Relaxed surfaces of GeMn3Ir4 (R-3m)

Miller indices refer to the conventional cell with roughly a = 5.5 Å, c = 12.7 Å. A slab's termination, or an adsorbate's site, needn't be the most stable one. Unless it was free, the lattice is the bulk crystal's, which may come from another functional.

A (10-11) slab (6 Ge, 24 Ir and 18 Mn atoms), relaxed in r2SCAN with the first 16 atoms held:
48
Lattice="5.5563 0 0 -0.0372 9.017 0 0 0 25.5795" pbc="T T F"
Ir 2.754 1.383 11.664
Ir 5.532 1.383 11.664
Mn 1.356 3.638 11.664
Mn 4.134 3.638 11.664
Ir 2.735 5.892 11.664
Ir 5.514 5.892 11.664
Mn 1.337 8.146 11.664
Mn 4.115 8.146 11.664
Ir 1.35 0.513 13.916
Ir 4.128 0.513 13.916
Mn 2.73 2.767 13.916
Ge 5.508 2.767 13.916
Ir 1.332 5.021 13.916
Ir 4.11 5.021 13.916
Ge 2.711 7.275 13.916
Mn 5.489 7.275 13.916
Mn 1.397 0.97 6.894
Mn 4.149 0.993 6.868
Mn 1.353 5.501 6.868
Mn 4.157 5.479 6.894
Ir 5.54 3.196 7.277
Ir 2.743 7.705 7.277
Ir 2.752 3.26 7.358
Ir 5.511 7.769 7.358
Ge 0.015 0.127 9.434
Mn 2.815 0.064 9.381
Ir 1.378 2.27 9.415
Ir 4.157 2.299 9.419
Mn 0.018 4.572 9.381
Ge 2.775 4.635 9.434
Ir 1.36 6.807 9.419
Ir 4.138 6.779 9.415
Mn 4.103 1.93 16.145
Ir 2.701 4.185 16.149
Mn 1.306 6.439 16.145
Ir 5.46 8.693 16.149
Mn 1.291 1.911 16.168
Ir 5.486 4.228 16.195
Mn 4.05 6.419 16.168
Ir 2.69 8.737 16.195
Ir 1.294 3.223 18.302
Ir 4.128 3.205 18.303
Ir 1.331 7.713 18.303
Ir 4.054 7.732 18.302
Ge 2.716 1.059 18.468
Ge 5.476 5.567 18.468
Mn 5.489 0.934 18.61
Mn 2.693 5.443 18.61

A (0001) slab (4 Ge, 16 Ir and 12 Mn atoms, net moment 0.2 μB), relaxed in r2SCAN with the first 16 atoms held:
32
Lattice="5.5563 0 0 -2.7485 4.8288 0 0 0 29.0376" pbc="T T F"
Ir 0.024 1.601 11.365
Ir 2.802 1.601 11.365
Ir -1.35 4.016 11.365
Ir 1.428 4.016 11.365
Ge 0 0 13.468
Mn 2.778 0 13.468
Mn -1.374 2.414 13.468
Mn 1.404 2.414 13.468
Ir 1.38 0.813 15.57
Ir 4.158 0.813 15.57
Ir 0.006 3.228 15.57
Ir 2.784 3.228 15.57
Mn -0.019 1.626 17.673
Ge 2.76 1.626 17.673
Mn -1.393 4.041 17.673
Mn 1.385 4.041 17.673
Ir -1.305 2.392 7.299
Ir 1.451 2.387 7.302
Ir -2.692 4.796 7.257
Ir 0.084 4.78 7.299
Mn 1.427 0.784 9.26
Mn 4.211 0.782 9.25
Ge 0.06 3.196 9.3
Mn 2.832 3.2 9.26
Ir 2.739 0.027 19.775
Ir 5.514 0.024 19.807
Ir 1.363 2.438 19.774
Ir 4.139 2.434 19.775
Mn 1.347 0.826 21.894
Mn 4.126 0.832 21.859
Mn 2.757 3.249 21.894
Ge -0.065 3.268 21.919

A (20-25) slab (6 Ge, 24 Ir and 18 Mn atoms, net moment 0.4 μB), relaxed in r2SCAN with the first 24 atoms held:
48
Lattice="5.5563 0 0 2.7705 11.6634 0 0 0 25.6362" pbc="T T F"
Mn 1.356 2.486 10.642
Mn 4.134 2.486 10.642
Mn 2.741 8.318 10.642
Ge 5.519 8.318 10.642
Ir 2.735 4.565 11.512
Ir 5.514 4.565 11.512
Ir 4.121 10.397 11.512
Ir 6.899 10.397 11.512
Mn 2.73 0.813 12.383
Ge 5.508 0.813 12.383
Mn 4.115 6.645 12.383
Mn 6.893 6.645 12.383
Ir 1.332 2.892 13.253
Ir 4.11 2.892 13.253
Ir 2.717 8.724 13.253
Ir 5.495 8.724 13.253
Ge 2.711 4.972 14.124
Mn 5.489 4.972 14.124
Mn 4.097 10.804 14.124
Mn 6.875 10.804 14.124
Ir 2.706 1.22 14.994
Ir 5.484 1.22 14.994
Ir 4.091 7.051 14.994
Ir 6.869 7.051 14.994
Mn 2.773 0.27 7.128
Ge 5.563 0.325 7.248
Ir 1.398 2.217 8.206
Ir 4.136 2.183 8.197
Mn 5.526 4.348 8.706
Mn 4.144 10.008 8.838
Ge 2.759 4.319 8.86
Mn 6.911 10.019 8.867
Ir 2.742 0.355 9.786
Ir 5.526 0.399 9.786
Ir 6.902 6.245 9.883
Ir 4.123 6.269 9.885
Mn 2.669 9.106 15.841
Ge 5.455 9.053 15.794
Mn 1.303 3.194 16.106
Mn 4.099 3.172 16.142
Ir 2.704 5.387 16.573
Ir 5.476 5.41 16.622
Ir 4.082 11.157 16.577
Ir 6.851 11.157 16.584
Mn 6.873 7.31 17.782
Mn 4.052 7.351 17.753
Ir 5.468 9.488 18.145
Ir 2.686 9.532 18.22
